Relaxed structures from a DFT study of these cases:
- bulk tetragonal (P4mm) BaTiO3; stress-free
- bulk cubic perovskite SrRuO3; stress-free
- a shorted capacitor of tetragonal (P4mm) BaTiO3 (001) between RuO2-ended SrRuO3(001) electrodes; 17 cation planes thick, ending in BaO, cubic perovskite SrRuO3 strained to fit the film, abrupt single-domain model

They can include metastable forms, forms that only their symmetry keeps from distorting, and reference structures, such as a clean host or a free molecule. Many lattices were held, and may come from another functional. Learned potentials proposed many of the starting structures, and made any amorphous part.

A periodic stack of film and electrode (8 Ba, 1 Ca, 36 O, 4 Ru, 3 Sr and 8 Ti atoms), relaxed in r2SCAN+rVV10 with its third lattice vector free:
60
Lattice="3.9652 0 0 0 3.9652 0 0 0 47.6092" pbc="T T T"
Ba 0 0 0.013
O 1.983 0 1.976
O 0 1.983 1.976
Ti 1.983 1.983 2.063
O 1.983 1.983 3.949
Ba 0 0 4.029
O 1.983 0 6.002
O 0 1.983 6.002
Ti 1.983 1.983 6.096
O 1.983 1.983 7.977
Ba 0 0 8.052
O 1.983 0 10.028
O 0 1.983 10.028
Ti 1.983 1.983 10.123
O 1.983 1.983 12.003
Ba 0 0 12.077
O 1.983 0 14.053
O 0 1.983 14.053
Ti 1.983 1.983 14.147
O 1.983 1.983 16.028
Ba 0 0 16.103
O 1.983 0 18.083
O 0 1.983 18.083
Ti 1.983 1.983 18.177
Ba 0 0 20.133
O 1.983 1.983 20.059
O 1.983 0 22.111
O 0 1.983 22.111
Ti 1.983 1.983 22.206
O 1.983 1.983 24.087
Ba 0 0 24.162
O 1.983 0 26.137
O 0 1.983 26.137
Ti 1.983 1.983 26.228
O 1.983 1.983 28.11
Ba 0 0 28.2
O 1.983 0 30.194
O 0 1.983 30.194
Ti 1.983 1.983 30.235
O 1.983 1.983 32.043
Ca 0 0 32.121
O 1.983 0 33.892
O 0 1.983 33.892
Ru 1.983 1.983 33.992
O 1.983 1.983 35.942
Sr 0 0 35.956
O 1.983 0 37.85
O 0 1.983 37.85
Ru 1.983 1.983 37.874
Sr 0 0 39.802
O 1.983 1.983 39.786
O 1.983 0 41.691
O 0 1.983 41.691
Ru 1.983 1.983 41.709
O 1.983 1.983 43.622
Sr 0 0 43.66
O 1.983 0 45.524
O 0 1.983 45.524
Ru 1.983 1.983 45.612
O 1.983 1.983 47.582

A periodic stack of film and electrode (8 Ba, 1 Ca, 36 O, 4 Ru, 3 Sr and 8 Ti atoms), relaxed in r2SCAN+rVV10 with its third lattice vector free:
60
Lattice="3.9652 0 0 0 3.9652 0 0 0 47.5584" pbc="T T T"
O 1.983 1.983 0.135
Ca 0 0 0.263
O 1.983 0 1.939
O 0 1.983 1.939
Ti 1.983 1.983 2.049
Ba 0 0 4.045
O 1.983 1.983 3.967
O 1.983 0 6.006
O 0 1.983 6.006
Ti 1.983 1.983 6.09
O 1.983 1.983 7.983
Ba 0 0 8.056
O 1.983 0 10.032
O 0 1.983 10.032
Ti 1.983 1.983 10.12
O 1.983 1.983 12.007
Ba 0 0 12.076
O 1.983 0 14.053
O 0 1.983 14.053
Ti 1.983 1.983 14.141
O 1.983 1.983 16.028
Ba 0 0 16.097
O 1.983 0 18.076
O 0 1.983 18.076
Ti 1.983 1.983 18.164
Ba 0 0 20.121
O 1.983 1.983 20.052
O 1.983 0 22.102
O 0 1.983 22.102
Ti 1.983 1.983 22.191
Ba 0 0 24.146
O 1.983 1.983 24.078
O 1.983 0 26.122
O 0 1.983 26.122
Ti 1.983 1.983 26.21
O 1.983 1.983 28.099
Ba 0 0 28.17
O 1.983 0 30.141
O 0 1.983 30.141
Ti 1.983 1.983 30.218
O 1.983 1.983 32.105
Ba 0 0 32.209
O 1.983 0 34.195
O 0 1.983 34.195
Ru 1.983 1.983 34.16
Sr 0 0 36.138
O 1.983 1.983 36.127
O 1.983 0 38.07
O 0 1.983 38.07
Ru 1.983 1.983 38.073
Sr 0 0 40.003
O 1.983 1.983 39.993
O 1.983 0 41.913
O 0 1.983 41.913
Ru 1.983 1.983 41.915
O 1.983 1.983 43.829
Sr 0 0 43.876
O 1.983 0 45.796
O 0 1.983 45.796
Ru 1.983 1.983 45.795
